Relaxed structures: C2/c SrGeO3(10-1) on Pnma YCuS2(100)

1 cell of SrGeO3(10-1) on 4 of YCuS2(100), with [010] along [011]; the film is strained by +4.5% and −3.7% in the plane and +0.1% along its normal. The learned potential PET-MAD placed the film on the substrate, for up to three pairs of terminations. DFT then relaxed up to 6 Å on each side of the interface, with the rest of the substrate held and the rest of the film rigid, and the same atoms of each slab alone.

The interface (24 Cu, 24 Ge, 72 O, 48 S, 24 Sr and 24 Y atoms), relaxed in r2SCAN+rVV10:
216
Lattice="3.9301 6.2292 0 -11.7902 6.2292 0 0 0 53.76" pbc="T T F"
S -8.839 4.713 7.073
S -4.909 4.713 7.073
S -0.979 4.713 7.073
S 2.951 4.713 7.073
Y -10.805 6.043 8.129
Y -6.875 6.043 8.129
Y -2.945 6.043 8.129
Y 0.985 6.043 8.129
Cu -4.9 3.857 9.177
Cu -0.97 3.857 9.177
Cu -8.83 10.087 9.177
Cu -4.9 10.087 9.177
S -0.983 1.51 9.28
S -8.843 7.739 9.28
S -4.913 7.739 9.28
S -0.983 7.739 9.28
Cu -2.947 2.311 10.404
Cu 0.983 2.311 10.404
S -6.875 4.642 10.39
S -2.945 4.642 10.39
S 0.985 4.642 10.39
Cu -6.877 8.54 10.404
Cu -2.947 8.54 10.404
S -6.875 10.871 10.39
Y -8.842 6.207 11.613
Y -4.912 6.207 11.613
Y -0.982 6.207 11.613
Y 2.948 6.207 11.613
S -10.808 7.721 12.546
S -6.878 7.72 12.546
S -2.948 7.72 12.546
S 0.982 7.72 12.546
S -4.913 4.606 13.777
S -0.983 4.606 13.777
S -8.843 10.835 13.777
S -4.913 10.835 13.777
Y -2.948 3.086 14.717
Y 0.982 3.086 14.717
Y -6.878 9.316 14.717
Y -2.948 9.316 14.717
Cu -8.843 5.463 15.893
Cu -4.913 5.463 15.893
Cu -0.982 5.463 15.893
Cu 2.948 5.463 15.893
S -0.983 1.57 15.997
S -8.843 7.799 15.997
S -4.913 7.799 15.997
S -0.982 7.799 15.997
S -6.878 4.659 17.025
S -2.948 4.659 17.025
S 0.983 4.659 17.025
S -6.878 10.888 17.025
Cu -10.808 6.995 17.129
Cu -6.878 6.995 17.129
Cu -2.948 6.995 17.129
Cu 0.983 6.995 17.129
Y -4.913 3.143 18.304
Y -0.982 3.143 18.304
Y -8.843 9.372 18.304
Y -4.913 9.372 18.304
S -2.948 1.623 19.245
S 0.983 1.623 19.245
S -6.878 7.852 19.245
S -2.948 7.852 19.245
S -8.843 4.738 20.476
S -4.913 4.738 20.476
S -0.983 4.738 20.476
S 2.948 4.738 20.476
Y -2.939 6.249 21.374
Y 0.997 6.24 21.433
Y -10.813 6.267 21.448
Y -6.899 6.266 21.398
Cu -4.904 3.921 22.591
Cu -0.98 3.861 22.586
S -1.008 7.812 22.567
S -4.901 7.876 22.563
Cu -8.833 10.129 22.608
Cu -4.909 10.206 22.636
S -8.885 7.789 22.729
S -0.936 1.516 22.754
Cu -2.959 2.391 23.536
S -6.821 4.723 23.733
S -2.983 4.743 23.708
Cu -6.89 8.639 23.697
S 0.968 4.588 23.768
Cu -2.92 8.621 23.783
S -6.881 10.965 23.802
Cu 0.951 2.2 24.11
Y -4.916 6.467 24.775
Y -1.003 6.241 24.89
Y -8.719 6.247 25.074
Y 2.79 6.202 25.168
S -2.964 1.718 25.688
S -2.979 7.761 25.918
S -6.816 7.93 25.856
S -10.799 7.42 26.252
O -8.428 4.832 26.735
O -0.704 5.586 26.92
O 2.291 5.024 27.104
Sr -6.866 10.529 27.592
Ge 0.681 5.012 27.767
Sr -0.767 7.982 27.975
Ge -7.32 4.641 28.051
O 0.151 3.466 28.45
O -5.987 3.64 28.44
O -6.478 6.182 28.369
O -2.922 3.207 28.675
O -7.637 8.859 29.031
O 0.677 6.018 29.297
O -4.58 10.399 29.329
Ge -1.371 3.106 29.362
Sr -4.132 5.238 29.431
Sr -10.062 8.114 29.449
Ge -6.803 7.461 29.55
O -1.885 7.053 30.05
O -10.656 5.729 30.066
O -0.746 1.828 30.334
O -5.332 7.421 30.457
O -1.514 4.424 30.594
Ge -9.1 5.245 30.637
Ge -0.644 5.969 30.568
O -8.09 6.736 30.617
Sr 2.689 5.823 31.013
Sr -3.32 8.798 30.978
O 2.025 3.213 31.512
O -5.106 4.366 31.472
O 0.266 5.936 32.023
O -4.642 10.728 32.087
Sr -6.361 6.383 32.622
Sr -0.538 3.193 32.652
Ge -4.52 3.645 32.92
Ge -8.809 9.294 32.938
O -1.621 8.399 33.092
O -7.937 10.864 33.07
O -1.064 0.907 33.244
O -4.367 7.823 33.251
O -2.93 3.247 33.413
O -7.57 8.252 33.475
O 1.726 2.876 34.218
O -5.01 4.766 34.242
Ge 3.601 5.969 34.246
Sr 0.324 6.933 34.231
Ge -2.952 7.902 34.217
Sr -5.571 10.046 34.231
O -0.349 4.401 35.047
O -7.504 5.617 34.984
O -10.704 6.045 35.213
O -2.218 6.732 35.218
O 2.272 5.471 35.37
O -3.209 9.236 35.392
Ge 1.239 3.997 35.543
Ge -6.264 4.577 35.523
Sr -2.743 4.443 35.806
Sr -8.712 7.484 35.838
O -6.569 9.244 36.333
O -3.337 1.865 36.371
O 1.825 3.322 37.006
O -5.338 4.476 36.965
Sr -1.999 8.118 37.529
Sr -7.822 11.308 37.498
Ge -2.411 1.761 37.814
Ge -5.982 8.57 37.796
O -1.538 3.331 37.946
O -7.013 7.094 37.968
O -2.526 5.832 38.12
O -9.758 6.518 38.127
O -4.391 8.172 38.289
O -1.171 0.718 38.351
Sr 0.828 2.513 39.107
Ge -1.791 4.665 39.123
Sr -5.067 5.629 39.107
Ge -8.343 6.598 39.093
O 0.265 7.801 39.094
O -6.471 9.691 39.118
O -5.74 3.097 39.923
O -8.965 10.542 39.86
O -0.375 4.74 40.089
O -7.609 5.428 40.094
O -3.12 4.166 40.246
O -8.6 7.931 40.268
Ge -4.153 2.693 40.419
Ge -7.726 9.502 40.399
Sr 1.617 6.18 40.714
Sr -4.204 9.368 40.682
O -0.181 1.738 41.189
O -4.823 6.774 41.198
O -6.81 9.356 41.84
O -3.586 2.004 41.885
Sr -1.4 3.812 42.36
Sr -7.482 6.765 42.436
Ge 0.31 1.048 42.683
Ge -3.992 6.648 42.688
O 3.222 5.803 42.803
O -3.152 8.223 42.811
O 0.492 5.265 42.996
O -7.981 4.536 43.151
O -9.921 6.79 43.245
O -2.76 5.599 43.296
Sr -0.785 7.344 43.803
O -0.25 2.228 43.892
O -5.309 6.482 43.874
Sr -6.685 10.465 43.941
Ge 1.902 5.398 43.989
Ge -3.397 9.487 44.089
O -9.12 10.364 44.829
O -5.795 3.161 44.853
O 1.504 6.856 44.929
O -7.319 8.014 44.893
O -4.814 9.065 45.093
Ge -5.722 7.521 45.345
Ge -1.256 1.936 45.432
O -2.282 3.299 45.415
Sr -9.727 8.188 45.392
Sr -4.129 4.724 45.476
O -0.014 1.46 46.48
O -5.195 6.554 46.617

The strained slab of C2/c SrGeO3(10-1) alone (24 Ge, 72 O and 24 Sr atoms), relaxed in r2SCAN+rVV10:
120
Lattice="3.9301 6.2292 0 -11.7902 6.2292 0 0 0 33.6" pbc="T T F"
O 0.446 6.001 6.846
O -8.652 4.872 6.982
Sr -0.647 7.838 7.97
Ge -7.425 4.417 8.056
Ge 0.967 5.05 8.132
O -2.459 9.291 8.109
Sr -6.828 10.639 8.058
O 0.041 3.517 8.39
O -2.903 3.161 8.635
O 2.562 4.557 8.598
O -6.271 5.737 8.552
O -7.417 8.463 8.659
Ge -1.368 3.083 9.399
Ge -6.657 7.192 9.497
Sr -9.862 8.347 9.526
O 0.547 6.094 9.597
O -4.513 10.357 9.585
Sr -3.977 5.225 9.655
O -10.562 5.801 10.22
O -2 6.98 10.168
O -0.698 1.82 10.351
O -5.247 7.31 10.496
O -1.613 4.361 10.664
O -7.985 6.779 10.673
Ge -9.005 5.307 10.792
Ge -0.768 5.933 10.785
Sr 2.721 5.808 11.038
Sr -3.352 8.77 11.107
O -5.105 4.343 11.583
O -9.743 9.454 11.628
O -8.509 4.614 12.285
O 0.068 5.803 12.274
Sr -0.551 3.203 12.784
Sr -6.374 6.393 12.753
Ge -4.533 3.655 13.051
Ge -8.822 9.304 13.069
O -1.634 8.408 13.224
O -7.95 10.874 13.201
O -1.077 0.917 13.376
O -4.38 7.832 13.382
O -2.943 3.257 13.544
O -7.583 8.261 13.606
O 1.713 2.886 14.35
Ge -2.965 7.912 14.348
O -5.023 4.776 14.373
Ge 3.588 5.979 14.378
Sr 0.311 6.943 14.363
Sr -5.584 10.056 14.362
O -7.517 5.627 15.116
O -0.362 4.411 15.179
O -10.717 6.055 15.345
O -2.231 6.742 15.349
O 2.259 5.481 15.502
O -3.222 9.246 15.524
Ge 1.226 4.007 15.674
Ge -6.277 4.587 15.654
Sr -2.756 4.453 15.937
Sr -8.725 7.494 15.969
O -3.35 1.875 16.503
O -6.582 9.254 16.464
O 1.812 3.332 17.138
O -5.351 4.486 17.097
Sr -7.835 11.318 17.63
Sr -2.012 8.128 17.66
Ge -2.424 1.771 17.945
Ge -5.995 8.58 17.927
O -1.551 3.341 18.078
O -7.026 7.104 18.1
O -2.539 5.842 18.252
O -9.771 6.528 18.258
O -4.404 8.182 18.42
O -1.184 0.728 18.482
Sr 0.815 2.523 19.238
Sr -5.08 5.639 19.239
Ge -8.356 6.608 19.224
O 0.252 7.811 19.226
O -6.484 9.701 19.249
Ge -1.804 4.675 19.254
O -8.978 10.552 19.992
O -5.753 3.107 20.055
O -0.388 4.75 20.221
O -7.622 5.438 20.225
O -3.133 4.176 20.378
O -8.613 7.941 20.4
Ge -7.739 9.511 20.53
Ge -4.166 2.703 20.55
Sr 1.604 6.19 20.846
Sr -4.217 9.378 20.814
O -0.194 1.748 21.321
O -4.836 6.783 21.329
O -3.599 2.014 22.017
O -6.823 9.366 21.971
Sr -1.413 3.822 22.491
Sr -7.495 6.775 22.567
Ge 0.297 1.058 22.815
Ge -4.005 6.658 22.819
O 3.209 5.813 22.935
O -3.165 8.232 22.943
O 0.479 5.275 23.128
O -7.994 4.546 23.283
O -2.773 5.609 23.427
O -9.934 6.799 23.376
Sr -0.798 7.353 23.935
O -0.263 2.238 24.024
O -5.322 6.492 24.005
Ge 1.889 5.408 24.12
Sr -6.698 10.475 24.073
Ge -3.41 9.497 24.221
O -5.808 3.171 24.985
O -7.332 8.024 25.025
O -9.133 10.373 24.961
O 1.491 6.866 25.06
O -4.827 9.075 25.225
O -2.295 3.309 25.546
Ge -5.735 7.531 25.476
Sr -9.74 8.197 25.524
Ge -1.269 1.946 25.563
Sr -4.142 4.734 25.608
O -0.027 1.469 26.612
O -5.208 6.564 26.748
